Relaxed point defects in GeNi2Si3 (P4/nmm)

Each is one defect in a periodic cell, named by the atoms that it adds and removes. Nearby atoms may have rearranged, and its site needn't be the most stable one. Unless it was free, the lattice is the bulk crystal's, which may come from another functional.

P in place of one Ni atom (Ge16Ni31PSi48), relaxed in r2SCAN:
96
Lattice="7.6989 7.6989 0 -7.6989 7.6989 0 0 0 11.0028" pbc="T T T"
Ni -3.849 5.774 1.542
Ni 0 5.784 1.545
Ni 3.849 5.774 1.542
Ni -3.84 9.624 1.545
Ni 0 9.624 1.549
Ni 3.84 9.624 1.545
Ni 0 13.464 1.545
P 0 1.925 2.005
Si -1.938 5.791 2.838
Si 1.938 5.791 2.838
Si -3.833 7.685 2.838
Si 0 7.708 2.829
Si 3.833 7.685 2.838
Si -1.916 9.624 2.829
Si 1.916 9.624 2.829
Si 0 11.54 2.829
Si -3.833 11.562 2.838
Si 3.833 11.562 2.838
Si -1.938 13.457 2.838
Si 1.938 13.457 2.838
Si 0 4.024 2.99
Si -5.6 9.624 2.99
Si 5.6 9.624 2.99
Si 0 15.224 2.99
Ni -1.967 3.892 4.247
Ni 1.967 3.892 4.247
Ni -5.732 7.657 4.247
Ni -1.918 7.706 4.187
Ni 1.918 7.706 4.187
Ni 5.732 7.657 4.247
Ni -1.918 11.541 4.187
Ni 1.918 11.541 4.187
Si 0 3.857 5.526
Si -1.931 5.804 5.511
Si 1.931 5.804 5.511
Si -3.82 7.692 5.511
Si 0 7.705 5.485
Si 3.82 7.692 5.511
Si -5.767 9.624 5.526
Si -1.919 9.624 5.485
Si 1.919 9.624 5.485
Si 5.767 9.624 5.526
Si 0 11.542 5.485
Si -3.82 11.555 5.511
Si 3.82 11.555 5.511
Si -1.931 13.444 5.511
Si 1.931 13.444 5.511
Si 0 15.39 5.526
Ni 0 1.925 6.81
Ni -3.849 5.774 6.803
Ni 0 5.793 6.804
Ni 3.849 5.774 6.803
Ni -3.83 9.624 6.804
Ni 0 9.624 6.788
Ni 3.83 9.624 6.804
Ni 0 13.454 6.804
Si -1.93 5.793 8.135
Si 1.93 5.793 8.135
Si -3.83 7.694 8.135
Si 0 7.711 8.148
Si 3.83 7.694 8.135
Si -1.913 9.624 8.148
Si 1.913 9.624 8.148
Si 0 11.537 8.148
Si -3.83 11.553 8.135
Si 3.83 11.553 8.135
Si -1.93 13.454 8.135
Si 1.93 13.454 8.135
Si 0 3.868 8.153
Si -5.756 9.624 8.153
Si 5.756 9.624 8.153
Si 0 15.379 8.153
Ni -1.952 3.877 9.382
Ni 1.952 3.877 9.382
Ni -5.747 7.672 9.382
Ni -1.92 7.704 9.424
Ni 1.92 7.704 9.424
Ni 5.747 7.672 9.382
Ni -1.92 11.544 9.424
Ni 1.92 11.544 9.424
Ge 0 0.011 10.943
Ge -1.913 1.925 10.943
Ge 1.913 1.925 10.943
Ge 0 3.838 10.943
Ge -1.928 5.779 10.979
Ge 1.928 5.779 10.979
Ge -3.845 7.696 10.979
Ge 0 7.703 10.989
Ge 3.845 7.696 10.979
Ge -1.921 9.624 10.989
Ge 1.921 9.624 10.989
Ge 0 11.545 10.989
Ge -3.845 11.551 10.979
Ge 3.845 11.551 10.979
Ge -1.928 13.468 10.979
Ge 1.928 13.468 10.979

P in place of one Ge atom (Ge15Ni32PSi48), relaxed in r2SCAN:
96
Lattice="7.6989 7.6989 0 -7.6989 7.6989 0 0 0 11.0028" pbc="T T T"
P 0 0 0
Ge -1.93 1.93 0
Ge 1.93 1.93 0
Ge -3.849 3.849 0
Ge 3.849 3.849 0
Ge -5.769 5.769 0
Ge -1.926 5.773 0
Ge 1.926 5.773 0
Ge 5.769 5.769 0
Ge -3.856 7.699 0.005
Ge 0 7.699 0
Ge 3.856 7.699 0.005
Ge -1.926 9.625 0
Ge 1.926 9.625 0
Ni 0 1.881 1.54
Ni 0 13.517 1.54
Ni -3.849 5.771 1.575
Ni 0 5.761 1.573
Ni 3.849 5.771 1.575
Ni -3.849 9.627 1.575
Ni 0 9.637 1.573
Ni 3.849 9.627 1.575
Si -3.849 3.849 2.85
Si 0 3.828 2.835
Si 3.849 3.849 2.85
Si -5.777 5.779 2.843
Si -1.924 5.772 2.848
Si 1.924 5.772 2.848
Si 5.777 5.779 2.843
Si -3.847 7.699 2.849
Si 0 7.699 2.843
Si 3.847 7.699 2.849
Si -5.777 9.619 2.843
Si -1.924 9.626 2.848
Si 1.924 9.626 2.848
Si 5.777 9.619 2.843
Si 0 11.57 2.835
Si 0 0 2.864
Ni -1.922 3.845 4.197
Ni 1.922 3.845 4.197
Ni -5.774 7.699 4.203
Ni -1.925 7.699 4.2
Ni 1.925 7.699 4.2
Ni 5.774 7.699 4.203
Ni -1.922 11.553 4.197
Ni 1.922 11.553 4.197
Si 0 0 5.501
Si -1.925 1.925 5.501
Si 1.925 1.925 5.501
Si -3.849 3.849 5.501
Si 0 3.849 5.5
Si 3.849 3.849 5.501
Si -5.774 5.774 5.501
Si -1.926 5.773 5.501
Si 1.926 5.773 5.501
Si 5.774 5.774 5.501
Si -3.85 7.699 5.503
Si 0 7.699 5.501
Si 3.85 7.699 5.503
Si -1.926 9.625 5.501
Si 1.926 9.625 5.501
Si 0 11.549 5.5
Ni 0 1.925 6.8
Ni -3.854 5.777 6.806
Ni 0 5.774 6.803
Ni 3.854 5.777 6.806
Ni -3.854 9.62 6.806
Ni 0 9.624 6.803
Ni 3.854 9.62 6.806
Ni 0 13.473 6.8
Si 0 0 8.139
Si -1.92 1.922 8.159
Si 1.92 1.922 8.159
Si -3.849 3.849 8.153
Si 3.849 3.849 8.153
Si 0 3.852 8.154
Si -1.927 5.775 8.154
Si 1.927 5.775 8.154
Si -3.871 7.699 8.168
Si 0 7.699 8.16
Si 3.871 7.699 8.168
Si -1.927 9.623 8.154
Si 1.927 9.623 8.154
Si 0 11.546 8.154
Si -1.92 13.476 8.159
Si 1.92 13.476 8.159
Ni -1.928 3.85 9.428
Ni 1.928 3.85 9.428
Ni -1.938 7.699 9.43
Ni 1.938 7.699 9.43
Ni -1.928 11.548 9.428
Ni 1.928 11.548 9.428
Ni -5.818 7.699 9.463
Ni 5.818 7.699 9.463
Ge 0 3.843 10.998
Ge 0 11.555 10.998

P in place of one Si atom (Ge16Ni32PSi47), relaxed in r2SCAN:
96
Lattice="7.6989 7.6989 0 -7.6989 7.6989 0 0 0 11.0028" pbc="T T T"
Ge 0 3.841 0.006
Ge -5.775 5.777 0.003
Ge -1.922 5.772 -0.001
Ge 1.922 5.772 -0.001
Ge 5.775 5.777 0.003
Ge 0 7.699 0.002
Ge -5.775 9.62 0.003
Ge -1.922 9.626 -0.001
Ge 1.922 9.626 -0.001
Ge 5.775 9.62 0.003
Ge 0 11.557 0.006
Ni 0 1.923 1.591
Ni -3.839 5.768 1.566
Ni 0 5.768 1.571
Ni 3.839 5.768 1.566
Ni -3.839 9.63 1.566
Ni 0 9.63 1.571
Ni 3.839 9.63 1.566
Ni 0 13.475 1.591
Si -1.922 5.776 2.847
Si 1.922 5.776 2.847
Si -3.852 7.699 2.841
Si 0 7.699 2.845
Si 3.852 7.699 2.841
Si -1.922 9.621 2.847
Si 1.922 9.621 2.847
P 0 0 2.853
Si -1.952 1.958 2.851
Si 1.952 1.958 2.851
Si -3.849 3.849 2.851
Si 0 3.849 2.855
Si 3.849 3.849 2.851
Si 0 11.549 2.855
Si -1.952 13.44 2.851
Si 1.952 13.44 2.851
Ni -1.927 3.863 4.21
Ni 1.927 3.863 4.21
Ni -5.783 7.699 4.194
Ni -1.927 7.699 4.199
Ni 1.927 7.699 4.199
Ni 5.783 7.699 4.194
Ni -1.927 11.535 4.21
Ni 1.927 11.535 4.21
Si 0 0 5.526
Si -1.922 1.927 5.498
Si 1.922 1.927 5.498
Si -3.849 3.849 5.504
Si 3.849 3.849 5.504
Si 0 3.856 5.505
Si -1.925 5.781 5.504
Si 1.925 5.781 5.504
Si -3.855 7.699 5.494
Si 0 7.699 5.5
Si 3.855 7.699 5.494
Si -1.925 9.617 5.504
Si 1.925 9.617 5.504
Si 0 11.542 5.505
Si -1.922 13.471 5.498
Si 1.922 13.471 5.498
Ni 0 1.931 6.807
Ni -3.851 5.777 6.799
Ni 0 5.778 6.807
Ni 3.851 5.777 6.799
Ni -3.851 9.621 6.799
Ni 0 9.62 6.807
Ni 3.851 9.621 6.799
Ni 0 13.467 6.807
Si -3.846 7.699 8.15
Si 3.846 7.699 8.15
Si 0 0 8.158
Si -1.928 1.927 8.153
Si 1.928 1.927 8.153
Si -3.849 3.849 8.152
Si 3.849 3.849 8.152
Si 0 3.853 8.159
Si -5.771 5.772 8.153
Si -1.927 5.775 8.155
Si 1.927 5.775 8.155
Si 5.771 5.772 8.153
Si 0 7.699 8.16
Si -1.927 9.622 8.155
Si 1.927 9.622 8.155
Si 0 11.545 8.159
Ni -1.926 3.851 9.43
Ni 1.926 3.851 9.43
Ni -5.764 7.699 9.417
Ni -1.927 7.699 9.432
Ni 1.927 7.699 9.432
Ni 5.764 7.699 9.417
Ni -1.926 11.547 9.43
Ni 1.926 11.547 9.43
Ge 0 0 10.953
Ge -3.849 3.849 10.997
Ge 3.849 3.849 10.997
Ge -3.847 7.699 11.001
Ge 3.847 7.699 11.001
